Relaxed structures from a DFT study of the etch step (*O)2TiF2 + HCl(g) → (*O)TiClF2 + *OH (HCl breaking the Ti-O back bond; once the site has reacted with 1 HF; Ti in place of the reacting Si atom; the site also has a dative bond to *OH) on α-cristobalite SiO2(101) with 4.9 single silanols per nm²

They can include metastable forms, forms that only their symmetry keeps from distorting, and reference structures, such as a clean host or a free molecule. Many lattices were held, and may come from another functional. Learned potentials proposed many of the starting structures, and made any amorphous part.

A slab (1 Cl, 2 F, 17 H, 63 O, 31 Si and 1 Ti atoms), relaxed in r2SCAN+rVV10 with the first 40 atoms held:
115
Lattice="12.8567 0 0 -2.0524 12.6918 0 0 0 22.5" pbc="T T F"
H 7.08 2.814 6
H 3.353 5.987 6
H -0.375 9.16 6
H 8.755 12.333 6
H 1.73 0.184 6.474
H 10.859 3.357 6.474
H 7.132 6.53 6.474
H 3.405 9.703 6.474
O 5.86 1.102 7.332
O 2.133 4.275 7.332
O 11.262 7.448 7.332
O 7.535 10.621 7.332
Si 6.589 2.542 7.355
Si 2.862 5.715 7.355
Si -0.866 8.888 7.355
Si 8.264 12.061 7.355
Si 2.254 0.294 7.843
O 9.266 0.518 7.774
Si 11.383 3.467 7.843
O 5.539 3.691 7.774
Si 7.656 6.64 7.843
O 1.812 6.864 7.774
Si 3.929 9.813 7.843
O 10.942 10.037 7.774
O 0 2.816 7.898
O 9.129 5.989 7.898
O 5.402 9.162 7.898
O 1.675 12.335 7.898
Si 5.232 0.017 8.345
O 2.383 1.84 8.29
Si 1.505 3.19 8.345
O 11.512 5.013 8.29
Si 10.634 6.363 8.345
O 7.785 8.186 8.29
Si 6.907 9.536 8.345
O 4.058 11.358 8.29
O 7.806 2.577 8.414
O 4.078 5.75 8.414
O 0.351 8.923 8.414
O 9.48 12.096 8.414
Si 9.113 1.722 8.841
Si 1.65 8.062 8.844
Si 10.777 11.241 8.845
O 10.408 2.684 8.863
Si 5.377 4.893 8.853
O 6.681 5.845 8.867
O 2.948 9.023 8.87
O -0.772 12.19 8.866
O 1.528 3.885 9.794
O 10.642 7.014 9.823
O 6.924 10.148 9.834
O 5.255 0.584 9.887
O 8.98 1.118 10.325
O 5.178 4.299 10.343
O 1.427 7.442 10.318
O 10.558 10.675 10.341
O 0.204 2.149 11.215
Si 0.883 3.62 11.238
O 5.473 8.455 11.246
O 1.598 11.649 11.163
Si 4.476 0.357 11.282
O 9.194 5.393 11.282
Si 9.988 6.804 11.283
Si 6.222 9.898 11.274
O 3.497 1.616 11.567
O -0.191 4.766 11.599
O 8.996 8.027 11.625
O 5.117 11.029 11.604
Si 9.508 1.387 11.826
Si 1.945 7.616 11.838
Si 5.703 4.472 11.868
Si 11.032 10.861 11.87
H 5.483 11.887 11.898
O 7.177 3.848 12.05
O 3.413 7 12.036
O 10.98 0.773 12.092
O -0.39 10.129 12.088
O 9.611 2.957 12.177
O 2.055 9.204 12.177
Si 1.153 10.52 12.228
O 2.075 3.711 12.325
O 5.796 6.026 12.283
O -1.566 12.415 12.257
Si 12.526 1.124 12.356
Si 8.701 4.285 12.362
O 11.175 6.802 12.383
Si 4.951 7.398 12.361
O 7.382 9.934 12.4
O 5.388 0.235 12.656
O 8.411 0.564 12.685
Si 3.33 2.774 12.709
Si -0.395 5.901 12.746
O 4.683 3.642 12.822
O 0.906 6.867 12.82
Si 8.726 9.13 12.792
O 9.97 10.17 12.854
H 8.363 0.611 13.649
O 1.452 11.188 13.734
O -0.105 1.807 13.817
O 8.802 4.852 13.872
O 5.185 7.975 13.857
H 0.819 1.87 14.113
O 2.849 2.137 14.126
H 4.792 8.828 14.088
H 9.672 5.095 14.212
O -0.737 5.197 14.17
H 0.713 11.611 14.188
H -0.405 4.306 14.325
O 8.6 8.464 14.256
Ti 3.359 12.183 14.284
F 3.921 10.5 14.384
H 7.763 8.034 14.465
H 3.434 1.637 14.713
F 4.198 0.216 15.41
Cl 7.098 0.456 15.402

A slab (1 Cl, 2 F, 17 H, 63 O, 31 Si and 1 Ti atoms), relaxed in r2SCAN+rVV10 with the first 40 atoms held:
115
Lattice="12.8567 0 0 -2.0524 12.6918 0 0 0 22.5" pbc="T T F"
H 7.08 2.814 6
H 3.353 5.987 6
H -0.375 9.16 6
H 8.755 12.333 6
H 1.73 0.184 6.474
H 10.859 3.357 6.474
H 7.132 6.53 6.474
H 3.405 9.703 6.474
O 5.86 1.102 7.332
O 2.133 4.275 7.332
O 11.262 7.448 7.332
O 7.535 10.621 7.332
Si 6.589 2.542 7.355
Si 2.862 5.715 7.355
Si -0.866 8.888 7.355
Si 8.264 12.061 7.355
Si 2.254 0.295 7.843
O 9.267 0.518 7.774
Si 11.383 3.467 7.843
O 5.539 3.691 7.774
Si 7.656 6.64 7.843
O 1.812 6.864 7.774
Si 3.929 9.813 7.843
O 10.941 10.037 7.774
O 0 2.816 7.898
O 9.129 5.989 7.898
O 5.402 9.162 7.898
O 1.675 12.335 7.898
Si 5.232 0.017 8.345
O 2.383 1.84 8.29
Si 1.505 3.19 8.345
O 11.512 5.013 8.29
Si 10.634 6.363 8.345
O 7.785 8.186 8.29
Si 6.907 9.536 8.345
O 4.058 11.358 8.29
O 7.806 2.577 8.414
O 4.078 5.75 8.414
O 0.351 8.923 8.414
O 9.481 12.096 8.414
Si 5.382 4.899 8.842
Si 1.649 8.065 8.848
Si 9.106 1.721 8.852
O 10.409 2.676 8.863
O 6.684 5.849 8.864
O 2.953 9.017 8.868
Si 10.775 11.238 8.85
O -0.774 12.189 8.866
O 1.533 3.802 9.843
O 10.676 7.001 9.822
O 6.906 10.161 9.831
O 5.289 0.594 9.861
O 5.185 4.335 10.338
O 1.421 7.482 10.338
O 10.544 10.664 10.343
O 8.912 1.17 10.352
O 1.594 11.661 11.123
Si 4.454 0.386 11.221
O 9.184 5.359 11.236
O 5.482 8.438 11.215
O 3.432 1.654 11.345
O 0.044 2.153 11.261
Si 0.85 3.557 11.282
Si 9.992 6.766 11.257
Si 6.202 9.9 11.268
O -0.14 4.786 11.605
O 8.983 7.982 11.564
O 5.077 10.986 11.639
Si 9.39 1.378 11.883
Si 5.675 4.501 11.868
Si 1.914 7.668 11.866
Si 11.001 10.839 11.882
O 10.849 0.712 12.076
O 7.15 3.889 12.081
O 3.386 7.051 12.065
O -0.398 10.16 12.092
H 5.364 11.822 12.056
Si 1.139 10.596 12.242
O 9.54 2.941 12.301
O 5.753 6.045 12.34
O 2.01 9.244 12.25
O -1.689 12.396 12.288
Si 12.387 1.088 12.378
Si 8.684 4.309 12.37
O 11.145 6.756 12.39
Si 4.929 7.434 12.361
O 7.378 9.915 12.385
O 1.987 3.521 12.451
O 5.304 0.39 12.593
Si 3.353 2.676 12.6
O 4.618 3.654 12.75
Si 8.698 9.065 12.738
O 8.322 0.575 12.796
Si -0.391 5.899 12.761
O 0.885 6.891 12.842
O 9.965 10.069 12.851
H 7.826 1.024 13.5
O 1.369 11.408 13.673
O 8.957 4.945 13.845
O 5.175 8.08 13.837
O -0.176 1.678 13.865
O 3.367 1.753 13.977
H 8.664 5.85 14.019
H 4.794 8.948 14.018
H 12.437 2.59 14.064
O 8.466 8.244 14.129
O -0.633 5.139 14.179
Ti 4.999 0.16 14.404
H 2.549 1.631 14.476
H 11.303 5.133 14.47
H 7.564 8.298 14.469
H 0.931 11.093 14.473
F 3.96 11.426 14.668
Cl 6.426 1.73 15.15
F 1.827 12.679 15.806

A slab (1 Cl, 2 F, 17 H, 63 O, 31 Si and 1 Ti atoms), relaxed in r2SCAN+rVV10 with the first 40 atoms held:
115
Lattice="12.8567 0 0 -2.0524 12.6918 0 0 0 22.5" pbc="T T F"
H 7.08 2.814 6
H 3.353 5.987 6
H -0.375 9.16 6
H 8.755 12.333 6
H 1.73 0.184 6.474
H 10.859 3.357 6.474
H 7.132 6.53 6.474
H 3.405 9.703 6.474
O 5.86 1.102 7.332
O 2.133 4.275 7.332
O 11.262 7.448 7.332
O 7.535 10.621 7.332
Si 6.589 2.542 7.355
Si 2.862 5.715 7.355
Si -0.866 8.888 7.355
Si 8.264 12.061 7.355
Si 2.254 0.295 7.843
O 9.267 0.518 7.774
Si 11.383 3.467 7.843
O 5.539 3.691 7.774
Si 7.656 6.64 7.843
O 1.812 6.864 7.774
Si 3.929 9.813 7.843
O 10.941 10.037 7.774
O 0 2.816 7.898
O 9.129 5.989 7.898
O 5.402 9.162 7.898
O 1.675 12.335 7.898
Si 5.232 0.017 8.345
O 2.383 1.84 8.29
Si 1.505 3.19 8.345
O 11.512 5.013 8.29
Si 10.634 6.363 8.345
O 7.785 8.186 8.29
Si 6.907 9.536 8.345
O 4.058 11.358 8.29
O 7.806 2.577 8.414
O 4.078 5.75 8.414
O 0.351 8.923 8.414
O 9.481 12.096 8.414
Si 5.382 4.898 8.844
Si 9.105 1.718 8.858
O 10.407 2.674 8.862
O 6.68 5.855 8.863
Si 1.648 8.064 8.85
O 2.951 9.024 8.868
Si 10.775 11.238 8.851
O -0.773 12.187 8.864
O 1.529 3.829 9.829
O 10.655 7.021 9.814
O 6.92 10.162 9.827
O 5.316 0.55 9.882
O 8.896 1.141 10.347
O 5.201 4.327 10.337
O 1.438 7.485 10.342
O 10.541 10.664 10.341
H 4.919 11.694 10.791
O 1.566 11.716 11.145
Si 4.435 0.438 11.244
O 9.136 5.428 11.249
O 3.44 1.729 11.308
O 0.033 2.207 11.253
Si 0.836 3.611 11.268
Si 9.965 6.818 11.254
O 5.427 8.529 11.279
Si 6.222 9.944 11.266
O -0.146 4.851 11.574
O 8.976 8.057 11.555
O 5.211 11.185 11.558
Si 9.387 1.397 11.883
Si 5.681 4.525 11.87
Si 1.903 7.705 11.877
Si 10.997 10.875 11.879
O 10.859 0.743 12.064
O 7.152 3.924 12.111
O 3.372 7.093 12.117
O -0.412 10.182 12.102
O 9.579 2.984 12.188
O 2.004 9.29 12.22
O -1.673 12.439 12.239
O 5.756 6.087 12.286
Si 1.122 10.638 12.26
Si 12.392 1.124 12.36
O 1.978 3.586 12.429
Si 8.698 4.321 12.359
O 11.126 6.809 12.378
Si 4.919 7.46 12.393
O 7.349 9.958 12.417
O 5.294 0.464 12.6
Si 3.338 2.734 12.585
H 5.774 12.68 12.648
Si -0.412 5.945 12.748
O 4.602 3.711 12.754
O 0.859 6.944 12.847
Si 8.691 9.118 12.752
O 8.337 0.769 12.912
O 9.942 10.14 12.855
O 1.37 11.433 13.683
O 9.033 4.909 13.844
O -0.137 1.69 13.85
O 3.307 1.797 13.945
O 5.211 8.045 13.886
H -0.417 2.583 14.085
H 8.698 5.786 14.073
O 8.472 8.296 14.138
O -0.663 5.171 14.153
H 4.775 8.861 14.156
Ti 5.003 0.28 14.442
H 2.463 1.639 14.39
H 11.26 5.108 14.402
H 7.564 8.314 14.47
H 0.96 11.132 14.503
F 3.997 11.566 14.699
Cl 6.23 1.905 15.272
F 3.833 0.016 15.79
